Relaxed structures: Im-3m Na(111) on R-3m Pt3Te4(0001)

4 cells of Na(111) on 9 of Pt3Te4(0001), with [1-10] along [1-210]; the film is strained by +1.3% and +1.3% in the plane and −0.5% along its normal. The learned potential PET-MAD placed the film on the substrate, for up to three pairs of terminations. DFT then relaxed up to 6 Å on each side of the interface, with the rest of the substrate held and the rest of the film rigid, and the same atoms of each slab alone.

The interface (Na40Pt27Te36), relaxed in r2SCAN+rVV10:
103
Lattice="11.9909 0 0 -5.9955 10.3844 0 0 0 34.56" pbc="T T F"
Te -0.011 2.303 6.575
Te 3.986 2.303 6.575
Te 7.983 2.303 6.575
Te -2.01 5.765 6.575
Te 1.987 5.765 6.575
Te 5.984 5.765 6.575
Te -4.008 9.226 6.575
Te -0.011 9.226 6.575
Te 3.986 9.226 6.575
Pt 1.987 1.148 7.979
Pt 5.984 1.148 7.979
Pt 9.981 1.148 7.979
Pt -0.011 4.609 7.979
Pt 3.986 4.609 7.979
Pt 7.982 4.609 7.979
Pt -2.01 8.071 7.979
Pt 1.987 8.071 7.979
Pt 5.984 8.071 7.979
Te 1.987 3.458 9.365
Te 5.984 3.458 9.365
Te 9.981 3.458 9.365
Te -0.011 6.92 9.365
Te 3.986 6.92 9.365
Te 7.983 6.92 9.365
Te -2.01 10.381 9.365
Te 1.987 10.381 9.365
Te 5.984 10.381 9.365
Te 3.976 2.325 12.044
Te 1.975 5.78 12.045
Te 5.967 5.773 12.043
Te 0.007 2.333 12.056
Te 7.946 2.332 12.063
Te -2.026 5.795 12.078
Te -4 9.229 12.069
Te -0.042 9.235 12.074
Te 3.976 9.211 12.057
Pt 9.979 1.162 13.229
Pt 2.004 1.147 13.283
Pt 5.96 1.153 13.29
Pt -0.017 4.64 13.288
Pt 3.978 4.623 13.276
Pt 7.973 4.641 13.292
Pt -2.014 8.082 13.328
Pt 1.964 8.077 13.285
Pt 6 8.071 13.283
Pt 8.005 0.014 14.691
Pt 11.973 0.008 14.686
Pt 1.977 3.449 14.732
Pt 9.984 3.446 14.695
Pt 6 3.453 14.74
Pt 3.991 6.947 14.729
Pt -3.974 6.942 14.8
Pt -0.038 6.942 14.801
Pt -2.005 10.349 14.799
Te 3.981 2.306 15.938
Te 1.989 5.772 15.921
Te 5.979 5.778 15.929
Te -0.056 2.284 15.959
Te 8.019 2.291 15.962
Te 3.987 9.289 15.96
Te -2.014 5.671 16.064
Te -4.102 9.289 16.059
Te 0.082 9.292 16.055
Na -2.005 8.104 17.742
Na 1.885 3.411 17.937
Na 6.089 3.422 17.94
Na 3.981 7.044 17.94
Na 9.98 1.166 18.175
Na 4.008 0.741 18.545
Na 0.58 6.57 18.475
Na 7.385 6.597 18.478
Na -5.169 9.928 19.24
Na -2.019 4.425 19.274
Na 1.177 9.899 19.266
Na 3.999 4.62 20.342
Na 0.868 2.813 21.182
Na 7.129 2.8 21.177
Na -1.997 8.098 21.176
Na 4.029 8.251 21.181
Na 6.99 6.339 22.135
Na 1.036 6.355 22.137
Na 4 1.193 22.174
Na 10.002 1.168 22.201
Na -1.984 4.63 23.505
Na 4.012 4.63 23.505
Na -4.981 9.822 23.505
Na 1.014 9.822 23.505
Na 1.015 2.9 24.733
Na 7.01 2.9 24.733
Na -1.983 8.092 24.733
Na 4.012 8.092 24.733
Na 4.015 1.172 26.055
Na 10.011 1.172 26.055
Na 1.017 6.364 26.055
Na 7.013 6.364 26.055
Na -1.979 4.637 27.022
Na 4.016 4.637 27.022
Na -4.977 9.829 27.022
Na 1.018 9.829 27.022
Na 1.027 2.904 28.16
Na 7.022 2.904 28.16
Na -1.971 8.096 28.16
Na 4.025 8.096 28.16

The strained slab of Im-3m Na(111) alone (Na40), relaxed in r2SCAN+rVV10:
40
Lattice="11.9909 0 0 -5.9955 10.3844 0 0 0 24" pbc="T T F"
Na 1.196 2.997 6.793
Na 6.857 3.022 6.791
Na 4.044 7.921 6.786
Na -2.014 8.111 6.789
Na 10.017 1.188 7.847
Na 4.029 1.154 8.126
Na 0.988 6.405 8.095
Na 7.039 6.391 8.149
Na -1.968 4.61 8.891
Na 4.011 4.646 8.944
Na -4.999 9.855 8.895
Na 1.057 9.851 8.886
Na 1.014 2.906 10.256
Na 7.025 2.907 10.256
Na -1.973 8.103 10.252
Na 4.02 8.112 10.255
Na 10.015 1.179 11.469
Na 4.019 1.177 11.582
Na 1.021 6.37 11.569
Na 7.018 6.37 11.595
Na -1.974 4.639 12.559
Na 4.022 4.639 12.559
Na -4.971 9.832 12.559
Na 1.024 9.832 12.559
Na 1.024 2.91 13.787
Na 7.02 2.91 13.787
Na -1.973 8.102 13.787
Na 4.022 8.102 13.787
Na 4.025 1.182 15.108
Na 10.02 1.182 15.108
Na 1.027 6.374 15.108
Na 7.023 6.374 15.108
Na -1.97 4.647 16.076
Na 4.026 4.647 16.076
Na -4.967 9.839 16.076
Na 1.028 9.839 16.076
Na 1.037 2.914 17.213
Na 7.032 2.914 17.213
Na -1.961 8.106 17.213
Na 4.034 8.106 17.213

The interface (Na40Pt27Te36), relaxed in r2SCAN+rVV10:
103
Lattice="11.9909 0 0 -5.9955 10.3844 0 0 0 34.56" pbc="T T F"
Te 0.002 2.305 6.615
Te 3.999 2.305 6.615
Te 7.996 2.305 6.615
Te -1.997 5.767 6.615
Te 2 5.767 6.615
Te 5.997 5.767 6.615
Te -3.995 9.228 6.615
Te 0.002 9.228 6.615
Te 3.999 9.228 6.615
Pt 2.001 1.151 7.819
Pt 5.997 1.151 7.819
Pt 9.994 1.151 7.819
Pt 0.002 4.613 7.819
Pt 3.999 4.613 7.819
Pt 7.996 4.613 7.819
Pt -1.996 8.074 7.819
Pt 2 8.074 7.819
Pt 5.997 8.074 7.819
Pt -1.995 3.46 9.292
Pt 2.002 3.46 9.292
Pt 5.999 3.46 9.292
Pt -3.993 6.922 9.292
Pt 0.004 6.922 9.292
Pt 4.001 6.922 9.292
Pt -5.992 10.383 9.292
Pt -1.995 10.383 9.292
Pt 2.002 10.383 9.292
Te 0.005 2.308 10.521
Te 4.002 2.308 10.521
Te 7.999 2.308 10.521
Te -1.994 5.77 10.521
Te 2.003 5.77 10.521
Te 6 5.77 10.521
Te -3.992 9.231 10.521
Te 0.005 9.231 10.521
Te 4.002 9.231 10.521
Te -1.984 8.068 13.026
Te 10.007 1.145 13.098
Te 2.018 1.171 13.108
Te 6.006 1.168 13.115
Te 0.042 4.601 13.118
Te 7.987 4.599 13.115
Te 2.031 8.048 13.119
Te 5.991 8.051 13.109
Te 4.013 4.606 13.204
Pt -1.988 3.459 14.513
Pt -3.984 6.918 14.463
Pt 0.01 6.917 14.469
Pt -5.979 10.375 14.506
Pt -1.988 10.377 14.462
Pt 2.005 10.377 14.514
Pt 2.022 3.462 14.583
Pt 5.994 3.462 14.583
Pt 4.009 6.902 14.583
Te 0.007 2.306 15.912
Te 7.991 2.31 15.924
Te -1.994 5.838 15.864
Te -3.934 9.195 15.859
Te -0.06 9.192 15.864
Te 4.002 9.225 15.913
Te 3.995 2.217 16.021
Te 1.929 5.81 16.029
Te 6.074 5.817 16.02
Na 4.01 4.61 17.839
Na -1.989 3.658 17.902
Na -5.822 10.281 17.902
Na 1.831 10.276 17.899
Na -1.984 8.06 18.2
Na 1.319 3.072 18.588
Na 6.693 3.05 18.626
Na 3.982 7.708 18.594
Na 3.978 1.009 19.385
Na 0.894 6.395 19.443
Na 7.096 6.422 19.393
Na 9.997 1.14 20.267
Na -2.012 4.745 21.143
Na -4.884 9.734 21.147
Na 0.874 9.73 21.14
Na 3.988 4.602 21.18
Na 0.966 2.868 22.13
Na -2.004 8.067 22.145
Na 3.989 8.089 22.134
Na 7.009 2.86 22.166
Na 3.989 1.144 23.458
Na 9.984 1.144 23.458
Na 0.991 6.336 23.458
Na 6.987 6.336 23.458
Na -2.006 4.607 24.686
Na 3.989 4.607 24.686
Na -5.004 9.799 24.686
Na 0.992 9.799 24.686
Na 0.995 2.878 26.008
Na 6.99 2.878 26.008
Na -2.003 8.071 26.008
Na 3.992 8.071 26.008
Na 3.993 1.151 26.975
Na 9.989 1.151 26.975
Na 0.995 6.344 26.975
Na 6.991 6.344 26.975
Na -1.994 4.61 28.113
Na 4.002 4.61 28.113
Na -4.991 9.803 28.113
Na 1.004 9.803 28.113
